Relaxed structures from a DFT study of the aqueous cleavage of the Zr-N bond of ZrF3-NHZr(OH)3 (a cluster model of the oxidised surface of a nitride of Zr) by HF with H3O⁺; 3 further explicit waters, its parts already together

They can include metastable forms and fragments. Learned potentials proposed many of the starting structures.

The reactants' complex (4 F, 14 H, 1 N, 7 O and 2 Zr atoms, charge +1, singlet), relaxed in B3LYP-D4 in a continuum of water:
28
pbc="F F F"
O 1.841 -0.888 -2.859
Zr 1.094 0.218 -1.015
O 2.817 1.073 -1.016
O -0.129 1.547 -1.942
N 0.217 1.033 0.874
Zr -1.939 0.687 1.488
F -1.661 1.83 3.08
F -2.339 -0.949 0.357
F -3.872 1.132 1.546
F 0.202 -2.595 1.83
O -1.209 -0.893 2.776
O -2.067 1.992 -0.294
O -0.487 -1.344 -1.422
O 1.759 -1.432 0.317
H 2.78 -0.912 -3.105
H 3.76 1.159 -1.202
H 0.21 2.355 -2.358
H 0.353 2.05 0.826
H 1.114 -1.938 0.949
H -0.852 -0.653 3.646
H 0.778 0.718 1.673
H -0.595 -1.672 2.374
H -1.373 1.89 -1.03
H -2.933 2.15 -0.703
H -1.259 -1.307 -0.799
H -0.222 -2.276 -1.491
H 2.602 -1.326 0.784
H 1.41 -1.649 -3.282

The products' complex (4 F, 14 H, 1 N, 7 O and 2 Zr atoms, charge +1, singlet), relaxed in B3LYP-D4 in a continuum of water:
28
pbc="F F F"
O -0.458 0.098 1.16
Zr -0.18 -1.207 -0.649
O 0.058 0.658 -1.797
O 1.723 -1.345 -0.304
N -0.809 -2.802 0.925
Zr 3.139 2.114 0.4
F 3.658 0.247 0.874
F 4.85 2.331 -0.596
F 3.517 3.734 1.455
F 1.467 1.816 1.54
O -0.485 -2.505 -2.081
O -2.39 -0.7 -0.809
O -3.06 0.911 1.23
O 1.972 2.294 -1.232
H -1.336 0.509 1.344
H 0.804 1.318 -1.581
H -1.826 -2.933 0.957
H -0.404 -3.721 0.724
H -3.307 1.833 1.049
H -1.189 -2.979 -2.543
H -3.037 -1.34 -1.144
H 2.457 -0.905 0.166
H 2.313 2.698 -2.046
H 0.247 0.773 1.335
H -0.516 -2.549 1.873
H -3.649 0.618 1.943
H -2.834 -0.131 -0.13
H -0.724 1.167 -2.063

An intermediate (4 F, 14 H, 1 N, 7 O and 2 Zr atoms, charge +1, singlet), relaxed in B3LYP-D4 in a continuum of water:
28
pbc="F F F"
O -0.508 -0.099 3.401
Zr -0.116 -0.037 1.478
O -1.203 1.506 0.832
O 1.645 1.244 1.18
N 0.403 -1.061 -0.442
Zr -0.731 -0.738 -2.426
F 0.078 -2.374 -3.168
F 0.805 0.494 -2.838
F -2.201 -1.656 -1.378
F -1.787 -0.384 -4.077
O 1.499 -1.546 2.177
O -1.745 1.15 -1.684
O -1.758 -1.523 1.207
O 1.631 2.433 -1.113
H -1.619 1.961 -2.201
H -1.608 2.244 1.31
H 2.525 0.88 1.367
H 1.387 -0.844 -0.641
H 1.697 1.741 0.291
H 2.253 -1.826 1.633
H 0.38 -2.076 -0.294
H 1.811 -1.522 3.096
H -1.58 1.385 -0.716
H 2.485 2.788 -1.405
H -2.089 -1.658 0.283
H -2.526 -1.489 1.801
H 1.381 1.761 -1.786
H -0.51 -0.753 4.113
